Relaxed structures from a DFT study of C substituting for Si at the Σ5 (310)[001] symmetric tilt grain boundary in fluorite CoSi2

They can include metastable forms and reference structures, such as a clean host or a free molecule. Learned potentials proposed many of the starting structures, and made any amorphous part.

A bicrystal and its third vector (CCo58Si115), relaxed in r2SCAN:
174
Lattice="10.6311 0 0.0026 0 8.4046 0.0064 0.0061 0.0189 24.7632" pbc="T T T"
Co 2.725 0.786 0.028
Si 3.657 7.073 0.004
Co 8.016 0.849 0.065
Si 0.061 6.969 0.957
Si 1.296 2.669 1.147
Si 9.3 2.704 1.143
Si 6.72 2.504 1.173
Si 3.936 2.691 1.152
Co 5.467 6.507 1.215
Co 7.832 4.404 1.833
Si 4.04 0.047 1.968
Si 6.634 0.033 1.979
Si 9.235 0.237 1.964
Si 1.421 0.259 1.954
Co 2.628 4.326 1.967
Co 5.314 1.777 2.717
Co 10.606 1.851 2.806
Si 1.36 5.998 2.812
Si 9.257 6.002 2.773
Si 3.975 5.97 2.877
Si 6.677 6.007 3.004
Si 9.235 3.531 3.611
Co 2.653 7.72 3.632
Si 1.341 3.508 3.658
Si 3.985 3.475 3.664
Si 6.61 3.486 3.653
Co 8.004 7.726 3.667
Co 10.598 5.192 4.431
Si 1.31 0.984 4.499
Si 3.996 0.983 4.49
Si 6.626 0.978 4.495
Si 9.309 1.003 4.517
Co 5.304 5.151 4.561
Co 2.663 2.648 5.338
Co 7.946 2.666 5.316
Si 1.314 6.868 5.322
Si 3.977 6.866 5.339
Si 9.308 6.874 5.341
Si 6.636 6.879 5.365
Si 1.326 4.363 6.119
Si 9.278 4.361 6.14
Co 10.621 0.136 6.196
Co 5.308 0.153 6.188
Si 3.97 4.324 6.21
Si 6.644 4.337 6.221
Si 1.323 1.819 7.012
Si 9.279 1.831 7.021
Co 2.638 6.032 7.016
Co 7.977 6.056 7.019
Si 3.974 1.817 7.058
Si 6.638 1.834 7.061
Co 0.007 3.533 7.789
Co 5.308 3.514 7.922
Si 1.309 7.709 7.871
Si 3.981 7.701 7.867
Si 6.625 7.71 7.884
Si 9.29 7.742 7.894
Si 9.339 5.232 8.642
Co 2.615 0.952 8.741
Si 1.305 5.216 8.669
Si 3.936 5.167 8.687
Si 6.68 5.179 8.681
Co 7.957 0.994 8.772
Si 1.319 2.691 9.463
Si 3.918 2.68 9.516
Si 9.309 2.7 9.46
Co 5.293 6.809 9.599
Co 10.632 6.948 9.632
Si 6.626 2.741 9.667
Si 6.586 0.107 10.35
Co 8.123 4.402 10.342
Si 3.915 0.093 10.393
Co 2.563 4.342 10.43
Si 1.299 0.327 10.538
Si 9.295 0.331 10.543
Si 1.526 6.307 11.097
Si 9.067 6.331 11.082
Co 5.126 1.771 11.206
Si 6.637 5.891 11.166
Si 3.957 6.008 11.154
Co 0.005 2.156 11.266
Co 10.606 4.872 11.74
Co 6.565 3.613 12.225
Si 4.144 3.715 12.23
Si 8.884 3.34 12.316
C 4.042 0.725 12.366
Si 7.04 1.393 12.383
Si 1.59 3.396 12.377
Co 2.818 7.694 12.395
Co 7.861 7.686 12.419
Si 0.012 1.463 13.319
Co 5.126 1.775 13.527
Si 1.303 5.75 13.484
Si 6.689 5.743 13.537
Si 9.332 5.783 13.489
Si 3.933 5.89 13.557
Co 2.743 4.045 14.199
Co 8.026 4.106 14.316
Si 1.446 8.224 14.297
Si 9.207 8.214 14.301
Si 3.99 8.384 14.323
Si 6.594 8.37 14.355
Co 0.037 6.617 15.128
Co 5.313 6.649 15.097
Si 1.374 2.444 15.152
Si 9.29 2.448 15.178
Si 6.624 2.475 15.185
Si 3.977 2.453 15.316
Co 2.656 0.729 16.006
Co 7.974 0.74 15.987
Si 1.382 4.93 15.983
Si 9.31 4.946 16.005
Si 4.003 4.951 16.015
Si 6.661 4.959 16.024
Co 0.037 3.259 16.806
Si 1.335 7.454 16.847
Si 6.637 7.464 16.848
Si 9.328 7.47 16.832
Co 5.33 3.296 16.901
Si 4.016 7.47 16.863
Si 1.344 1.575 17.688
Si 4.004 1.576 17.709
Si 6.655 1.593 17.687
Si 9.315 1.587 17.673
Co 2.683 5.79 17.678
Co 7.984 5.807 17.684
Si 1.353 4.095 18.509
Si 9.308 4.091 18.484
Co 0.016 8.307 18.518
Si 3.997 4.117 18.564
Si 6.663 4.13 18.555
Co 5.337 8.303 18.553
Co 2.67 2.409 19.373
Co 7.984 2.427 19.373
Si 1.351 6.621 19.371
Si 4 6.622 19.414
Si 6.674 6.634 19.407
Si 9.319 6.626 19.366
Si 1.367 0.71 20.195
Si 9.312 0.743 20.167
Si 4.021 0.757 20.243
Si 6.654 0.759 20.229
Co 10.625 4.914 20.165
Co 5.326 4.937 20.272
Si 1.29 3.2 21.01
Si 9.34 3.216 21.034
Si 3.937 3.285 21.054
Si 6.703 3.286 21.06
Co 2.681 7.482 21.118
Co 8.04 7.508 21.104
Si 1.33 5.785 21.794
Si 6.743 5.75 21.84
Co 0.008 1.406 21.903
Si 9.342 5.768 21.861
Co 5.327 1.666 21.981
Si 3.972 5.702 21.997
Co 2.468 4.081 22.723
Si 4.04 8.354 22.727
Si 6.667 8.356 22.697
Co 8.087 4.098 22.798
Si 9.361 8.148 22.928
Si 1.365 8.163 22.922
Si 1.414 2.214 23.464
Si 9.263 2.229 23.456
Si 6.743 2.391 23.528
Si 3.947 2.576 23.536
Co 5.46 6.603 23.487
Co 0.089 6.329 23.647
Co 10.619 3.776 24.317
Si 6.39 4.678 24.571
Co 4.052 4.828 24.588
Si 1.81 5.191 24.74
Si 8.88 5.346 24.691
Si 7.257 7.191 24.738
